Relaxed surfaces of Li4Sr2LuAlSiN6 (Cm)

Miller indices refer to the conventional cell with roughly a = 6.0 Å, b = 10.3 Å, c = 5.8 Å, beta = 93.0°. A slab's termination, or an adsorbate's site, needn't be the most stable one. Unless it was free, the lattice is the bulk crystal's, which may come from another functional.

A (010) slab (2 Al, 8 Li, 2 Lu, 12 N, 2 Si and 4 Sr atoms), relaxed in r2SCAN:
30
Lattice="5.7382 0 0 0.4036 6.1141 0 0 0 25.013" pbc="T T F"
Li 1.229 1.291 7.933
Sr 3.997 5.079 7.931
N 2.213 3.172 8.391
N 5.063 1.109 8.482
Li 5.903 2.979 8.601
N 1.815 0.044 9.738
Si 5.714 0.248 9.835
Lu 3.264 1.863 9.767
Al 1.752 4.251 9.846
N 5.633 4.61 9.801
N 5.145 1.059 11.281
Li 0.256 2.937 11.259
N 2.306 3.224 11.364
Sr 4.035 5.112 11.802
Li 1.31 0.984 11.934
Li 1.512 4.041 13.079
Sr 3.833 2.055 13.211
N 2.105 0.166 13.649
N 5.347 4.116 13.732
Li 0.457 5.994 13.754
Al 1.551 1.194 15.167
N 5.431 1.553 15.212
Si 5.916 3.305 15.178
Lu 3.466 4.92 15.246
N 2.017 3.102 15.275
Li 6.105 6.036 16.412
N 5.265 4.166 16.531
N 2.011 0.115 16.622
Sr 3.795 2.021 17.082
Li 1.431 4.348 17.08

A (131) slab (4 Al, 16 Li, 4 Lu, 24 N, 4 Si and 8 Sr atoms), relaxed in r2SCAN with the first 27 atoms held:
60
Lattice="8.294 0 0 1.8461 8.4673 0 0 0 25.4614" pbc="T T F"
N 3.556 8.418 10.889
Li 7.217 4.895 11.105
N 5.548 6.246 11.151
Lu 4.928 2.612 11.3
Sr 7.528 0.279 11.367
N 2.83 3.381 11.356
N 4.628 0.352 11.467
N 7.35 2.884 11.473
Sr 3.006 5.972 11.625
N 8.611 6.283 11.778
Li 0.859 3.76 11.898
Al 6.901 7.053 12.168
Li 2.575 1.032 12.4
Li 5.528 5.263 13.061
Si 7.179 2.768 13.214
N 5.54 3.278 13.57
N 7.532 1.106 13.832
Li 2.754 8.222 13.786
Sr 3.064 3.606 14.048
Lu 8.758 5.939 13.981
N 6.661 6.708 14.036
N 8.459 3.679 14.148
N 2.886 6.211 14.154
Sr 4.99 0.832 14.306
N 2.301 1.142 14.458
Li 4.689 7.087 14.579
Al 0.591 1.912 14.849
Li 8.368 7.161 7.614
Li 3.384 1.621 8.194
N 8.063 5.269 8.226
Si 1.292 4.643 8.373
N 1.68 3.001 8.561
Sr 5.569 5.534 8.577
Sr 7.345 2.541 8.697
Lu 2.965 7.825 8.784
N 5.29 8.071 8.779
N 9.183 8.444 8.819
N 2.684 5.541 8.904
N 4.833 2.992 9.098
Li 5.282 0.41 9.18
Al 3.177 3.703 9.513
Li 8.668 6.531 9.781
Li 1.627 2.002 10.398
Si 5.211 7.923 10.527
Li 6.399 4.26 15.135
Li 7.443 0.17 15.65
Si 2.672 6.125 15.885
N 9.372 6.671 16.275
N 3.046 4.492 16.54
Lu 2.537 0.776 16.574
N 0.354 1.519 16.708
N 4.032 7.03 16.707
N 4.715 1.047 16.767
Li 4.468 2.95 16.948
Sr 6.995 7.047 16.881
N 6.197 4.503 17.138
Al 4.595 5.29 17.111
Li 6.549 1.976 17.177
Sr 8.83 4.051 17.17
Li 2.114 7.983 17.474

A (11-1) slab (3 Al, 12 Li, 3 Lu, 18 N, 3 Si and 6 Sr atoms), relaxed in r2SCAN with the first 15 atoms held:
45
Lattice="6.179 0 0 2.8507 7.5969 0 0 0 28.1978" pbc="T T F"
Li 2.661 5.452 12.477
Li 7.175 3.765 12.686
Sr 0.554 0.818 12.898
N 5.221 2.93 13.005
N 4.525 5.969 13.241
Lu 6.478 6.986 13.621
N 2.726 1.638 13.934
Al 5.324 4.453 14.095
Si 4.339 2.158 14.382
N 7.143 4.987 14.367
Li 2.114 3.339 14.9
N 5.156 0.727 14.979
Sr 3.14 6.195 15.443
N 4.368 3.568 15.544
Li 1.87 1.118 15.721
Li 4.574 0.339 7.982
Sr 3.612 4.273 8.801
N 8.323 6.409 8.981
Li 4.278 7.085 9.133
N 4.712 1.853 9.268
Lu 6.501 2.905 9.92
N 5.671 5.158 9.915
Al 5.524 0.313 10.103
Si 7.339 5.655 10.267
N 1.099 0.89 10.466
N 2.001 4.201 10.854
Li 5.195 6.722 11.184
Sr 3.278 2.006 11.383
N 7.351 7.022 11.484
Li 4.776 4.571 11.76
Li 5.746 1.877 16.602
Li 4.112 0.196 16.679
N 5.079 7.037 16.947
Sr 6.556 4.849 17.019
N 1.447 2.457 17.402
Lu 3.427 3.493 17.671
N 2.56 5.711 17.744
Al 2.328 0.918 18.189
N 4.172 1.447 18.294
Si 4.124 6.247 18.272
Li 8.158 7.301 18.835
N 4.904 4.804 18.953
N 1.188 0.01 19.415
Sr 6.091 2.416 19.509
Li 4.901 6.15 20.413
